Relaxed structures: P63/mmc GaS(0001) on R-3m KYS2(0001)

8 cells of GaS(0001) on 6 of KYS2(0001), with [11-20] along [1-100]; the film is strained by −2.5% and −2.5% in the plane and +1.8% along its normal. The learned potential PET-MAD placed the film on the substrate, for up to three pairs of terminations. DFT then relaxed up to 6 Å on each side of the interface, with the rest of the substrate held and the rest of the film rigid, and the same atoms of each slab alone.

The interface (48 Ga, 18 K, 84 S and 18 Y atoms), relaxed in r2SCAN+rVV10:
168
Lattice="-6.0398 -3.4871 0 6.0398 -10.4613 0 0 0 57.6" pbc="T T F"
K 1.987 -10.478 6.557
K -0.027 -6.991 6.557
K -2.04 -3.504 6.557
S 0.005 -11.619 8.432
S -2.008 -8.132 8.432
S 2.004 -8.141 8.395
S -0.009 -4.654 8.395
S -4.022 -4.645 8.432
S -2.022 -1.166 8.395
Y -0.021 -9.311 9.92
Y 4.042 -9.292 9.872
Y -2.035 -5.824 9.92
Y 2.029 -5.805 9.872
Y -4.048 -2.337 9.92
Y 0.015 -2.318 9.872
S 2.028 -10.451 11.386
S 6.023 -10.469 11.387
S 0.015 -6.964 11.386
S 4.01 -6.982 11.387
S -1.998 -3.477 11.386
S 1.997 -3.495 11.387
K 0 -11.624 13.517
K -2.013 -8.136 13.517
K 2.013 -8.136 13.517
K -4.026 -4.649 13.517
K 0 -4.649 13.517
K -2.013 -1.162 13.517
S 0 -9.299 15.668
S 4.026 -9.299 15.668
S -2.013 -5.812 15.668
S 2.013 -5.812 15.668
S -4.027 -2.325 15.668
S 0 -2.325 15.668
Y 2.013 -10.461 17.153
Y 0 -6.974 17.153
Y 4.027 -6.974 17.153
Y -2.013 -3.487 17.153
Y 2.013 -3.487 17.153
Y 0 0 17.153
S 0 -11.624 18.639
S -2.013 -8.136 18.639
S 2.013 -8.136 18.639
S -4.026 -4.649 18.639
S 0 -4.649 18.639
S -2.013 -1.162 18.639
K 0 -9.299 20.79
K 4.026 -9.299 20.79
K -2.013 -5.812 20.79
K 2.013 -5.812 20.79
K -4.027 -2.325 20.79
K 0 -2.325 20.79
S 0.007 -13.939 22.92
S -2 -10.457 22.92
S 1.997 -10.469 22.924
S -4.013 -6.965 22.909
S -0.008 -6.98 22.912
S -2.025 -3.491 22.912
Y -0.028 -11.636 24.436
Y -2.028 -8.139 24.426
Y 2.031 -8.126 24.399
Y -4.043 -4.664 24.426
Y 0.018 -4.636 24.385
Y -1.997 -1.153 24.397
S -0.004 -9.281 25.891
S 4.014 -9.306 25.887
S -2.002 -5.802 25.887
S 2.018 -5.801 25.855
S -4.021 -2.34 25.88
S 0 -2.328 25.867
K 1.958 -10.512 27.718
K 0.054 -6.906 27.746
K -1.981 -3.473 27.76
S -0.473 -11.583 30.627
S -3.496 -6.351 30.617
S 2.531 -6.357 30.629
S -0.485 -1.129 30.623
S 2.546 -9.824 30.729
S -0.486 -8.105 30.697
S -0.484 -4.613 30.662
S -3.506 -2.854 30.671
Ga 1.509 -11.58 31.804
Ga -1.504 -9.871 31.774
Ga 4.596 -9.843 31.78
Ga 1.531 -8.061 31.812
Ga -1.515 -6.348 31.79
Ga -4.515 -4.63 31.762
Ga 1.551 -4.603 31.764
Ga -1.484 -2.849 31.789
Ga 1.529 -11.585 34.223
Ga -1.491 -9.842 34.208
Ga 4.558 -9.839 34.211
Ga 1.532 -8.091 34.227
Ga -1.491 -6.35 34.216
Ga -4.509 -4.611 34.202
Ga 1.533 -4.607 34.203
Ga -1.486 -2.864 34.216
S -0.481 -11.583 35.326
S 2.539 -9.839 35.326
S -0.481 -8.096 35.326
S -3.501 -6.352 35.326
S 2.539 -6.352 35.326
S -0.481 -4.609 35.326
S -3.501 -2.865 35.326
S -0.481 -1.122 35.326
S 1.532 -11.584 38.534
S -1.488 -9.84 38.534
S 4.552 -9.84 38.534
S 1.532 -8.096 38.534
S -1.488 -6.353 38.534
S -4.508 -4.609 38.534
S 1.532 -4.609 38.534
S -1.488 -2.866 38.534
Ga -0.481 -11.583 39.651
Ga 2.539 -9.84 39.651
Ga -0.481 -8.096 39.651
Ga -3.501 -6.353 39.651
Ga 2.539 -6.353 39.651
Ga -0.481 -4.609 39.651
Ga -3.501 -2.866 39.651
Ga -0.481 -1.122 39.651
Ga -0.482 -11.583 42.086
Ga 2.538 -9.84 42.086
Ga -0.482 -8.096 42.086
Ga -3.502 -6.353 42.086
Ga 2.538 -6.353 42.086
Ga -0.482 -4.609 42.086
Ga -3.502 -2.866 42.086
Ga -0.482 -1.122 42.086
S 1.531 -11.583 43.203
S -1.488 -9.84 43.203
S 4.551 -9.84 43.203
S 1.532 -8.096 43.203
S -1.488 -6.353 43.203
S -4.508 -4.609 43.203
S 1.532 -4.609 43.203
S -1.488 -2.865 43.203
S -0.483 -11.582 46.408
S 2.537 -9.838 46.408
S -0.483 -8.095 46.408
S -3.503 -6.351 46.408
S 2.537 -6.351 46.408
S -0.483 -4.608 46.408
S -3.503 -2.864 46.408
S -0.483 -1.121 46.408
Ga 1.532 -11.582 47.521
Ga -1.488 -9.838 47.521
Ga 4.552 -9.839 47.521
Ga 1.532 -8.095 47.521
Ga -1.488 -6.351 47.521
Ga -4.508 -4.608 47.521
Ga 1.532 -4.608 47.521
Ga -1.488 -2.864 47.521
Ga 1.531 -11.583 49.963
Ga -1.489 -9.839 49.963
Ga 4.551 -9.839 49.963
Ga 1.531 -8.096 49.963
Ga -1.489 -6.352 49.963
Ga -4.509 -4.609 49.963
Ga 1.531 -4.609 49.963
Ga -1.489 -2.865 49.963
S -0.482 -11.582 51.081
S 2.538 -9.838 51.081
S -0.482 -8.095 51.081
S -3.502 -6.351 51.081
S 2.538 -6.351 51.081
S -0.482 -4.607 51.081
S -3.502 -2.864 51.081
S -0.482 -1.12 51.081

The strained slab of P63/mmc GaS(0001) alone (48 Ga and 48 S atoms), relaxed in r2SCAN+rVV10:
96
Lattice="-6.0398 -3.4871 0 6.0398 -10.4613 0 0 0 33.6" pbc="T T F"
S -0.482 -11.579 6.585
S 2.538 -9.834 6.585
S -0.482 -8.093 6.586
S -3.503 -6.349 6.587
S 2.539 -6.349 6.585
S -0.482 -4.604 6.587
S -3.503 -2.861 6.585
S -0.482 -1.116 6.585
Ga 1.531 -11.579 7.704
Ga -1.488 -9.837 7.704
Ga 4.551 -9.836 7.704
Ga 1.532 -8.092 7.705
Ga -1.489 -6.35 7.704
Ga -4.509 -4.606 7.704
Ga 1.531 -4.607 7.704
Ga -1.489 -2.861 7.704
Ga 1.532 -11.579 10.145
Ga -1.488 -9.835 10.145
Ga 4.552 -9.835 10.146
Ga 1.532 -8.092 10.146
Ga -1.488 -6.348 10.145
Ga -4.507 -4.605 10.145
Ga 1.532 -4.605 10.146
Ga -1.488 -2.861 10.145
S -0.482 -11.578 11.26
S 2.537 -9.835 11.26
S -0.482 -8.091 11.26
S -3.502 -6.348 11.26
S 2.537 -6.348 11.26
S -0.482 -4.604 11.26
S -3.502 -2.86 11.26
S -0.482 -1.117 11.26
S 1.531 -11.579 14.468
S -1.489 -9.835 14.468
S 4.551 -9.835 14.468
S 1.531 -8.092 14.468
S -1.489 -6.348 14.468
S -4.509 -4.604 14.468
S 1.531 -4.604 14.468
S -1.489 -2.861 14.468
Ga -0.482 -11.579 15.585
Ga 2.538 -9.835 15.585
Ga -0.482 -8.091 15.585
Ga -3.502 -6.348 15.585
Ga 2.538 -6.348 15.585
Ga -0.482 -4.604 15.585
Ga -3.502 -2.861 15.585
Ga -0.482 -1.117 15.585
Ga -0.483 -11.579 18.02
Ga 2.537 -9.835 18.02
Ga -0.483 -8.091 18.02
Ga -3.503 -6.348 18.02
Ga 2.536 -6.348 18.02
Ga -0.483 -4.604 18.02
Ga -3.503 -2.861 18.02
Ga -0.483 -1.117 18.02
S 1.53 -11.578 19.137
S -1.49 -9.835 19.137
S 4.55 -9.835 19.137
S 1.53 -8.091 19.137
S -1.49 -6.348 19.137
S -4.51 -4.604 19.137
S 1.53 -4.604 19.137
S -1.49 -2.861 19.137
S -0.485 -11.577 22.342
S 2.535 -9.834 22.342
S -0.485 -8.09 22.342
S -3.504 -6.346 22.342
S 2.535 -6.346 22.342
S -0.485 -4.603 22.342
S -3.505 -2.859 22.342
S -0.485 -1.116 22.342
Ga 1.531 -11.577 23.456
Ga -1.489 -9.834 23.456
Ga 4.551 -9.834 23.456
Ga 1.531 -8.09 23.456
Ga -1.489 -6.347 23.456
Ga -4.509 -4.603 23.456
Ga 1.531 -4.603 23.456
Ga -1.489 -2.86 23.456
Ga 1.53 -11.578 25.897
Ga -1.49 -9.835 25.897
Ga 4.55 -9.835 25.897
Ga 1.53 -8.091 25.897
Ga -1.49 -6.347 25.897
Ga -4.51 -4.604 25.897
Ga 1.53 -4.604 25.897
Ga -1.49 -2.86 25.897
S -0.483 -11.577 27.015
S 2.536 -9.833 27.015
S -0.483 -8.09 27.015
S -3.503 -6.346 27.015
S 2.536 -6.346 27.015
S -0.483 -4.603 27.015
S -3.503 -2.859 27.015
S -0.483 -1.116 27.015
